Relaxed structures: In0.3125Ga0.6875As/GaAs0.125P0.875 on GaAs(001)

Each layer is strained to the substrate's lattice, and an alloy is one quasirandom cell.

A superlattice of the two layers (As28Ga39In9P20), relaxed in r2SCAN:
96
Lattice="7.9917 0 0 0 7.9917 0 0 0 33.6395" pbc="T T T"
In 0.018 4.012 0.796
Ga 3.976 4.06 0.829
In 3.958 7.934 0.817
In 0.036 7.975 0.763
As 5.909 4.094 2.285
As 6.01 7.901 2.349
As 2.077 4.006 2.386
As 1.981 0.004 2.477
Ga 2.013 2.023 3.844
In 5.98 2.018 3.813
Ga 1.998 5.982 3.841
Ga 5.989 5.984 3.792
As 4.019 5.995 5.227
As 7.965 5.978 5.23
As 0.08 2.008 5.331
As 3.914 2 5.35
Ga 4.001 4.034 6.681
Ga 7.982 4.024 6.691
Ga 3.999 7.956 6.682
Ga 7.983 7.958 6.69
As 2 4.095 8.043
As 5.973 0.002 8.132
As 5.986 3.997 8.113
As 2.009 7.891 8.062
Ga 2.015 5.981 9.534
Ga 5.974 5.982 9.546
In 2.018 2.008 9.555
Ga 5.968 2.014 9.558
As 0.015 5.996 10.89
As 7.894 1.988 11.013
As 3.977 5.916 10.98
As 4.086 2.092 11.105
In 0.019 4.034 12.563
Ga 3.991 4.044 12.555
In 0.011 7.945 12.582
In 3.992 7.959 12.574
As 5.902 4.119 14.037
As 2.099 3.998 14.124
As 2.006 0.008 14.232
As 5.994 7.874 14.174
Ga 2.025 2.027 15.601
In 5.982 2.042 15.559
Ga 2.027 5.974 15.585
Ga 5.97 5.952 15.609
As 0.004 5.955 16.973
As 3.997 5.976 17.039
As 0.084 2.031 17.067
As 3.925 2.013 17.11
Ga 4.029 7.975 18.444
Ga 7.969 7.961 18.38
Ga 0.02 4.024 18.466
Ga 3.983 4.01 18.495
P 6.018 7.98 19.747
P 1.989 4.022 19.804
P 6.009 4.006 19.767
As 1.982 7.964 19.782
Ga 1.948 2.038 21.099
Ga 6.047 1.997 21.053
Ga 6.003 5.993 21.098
Ga 1.993 5.952 21.166
As 4.007 2.001 22.417
P 7.983 2.003 22.431
P 4.011 5.987 22.432
P 7.98 5.987 22.441
Ga 7.984 3.996 23.747
Ga 7.99 7.989 23.738
Ga 4.007 4.035 23.779
Ga 3.999 7.949 23.765
P 1.991 4.001 25.063
P 6.004 4.001 25.064
P 1.993 7.984 25.056
P 6.001 7.984 25.057
Ga 5.996 1.999 26.35
Ga 1.996 1.993 26.364
Ga 1.99 5.997 26.373
Ga 6.003 5.99 26.364
P 4.006 1.999 27.654
P 7.981 1.993 27.669
P 4.005 5.991 27.66
P 7.983 5.996 27.676
Ga 4.043 0.002 28.952
Ga 4.001 3.992 28.966
Ga 7.984 3.998 28.969
Ga 7.945 7.987 28.982
As 2.015 -0.001 30.311
P 1.995 3.993 30.259
P 5.993 3.997 30.281
P 5.976 7.984 30.327
Ga 6.01 2.018 31.606
Ga 1.974 2.064 31.627
Ga 2.011 5.924 31.626
Ga 5.972 5.965 31.632
P 7.987 2.012 32.907
P 0.01 5.978 32.876
As 3.993 2.099 33.016
P 3.974 5.891 32.972
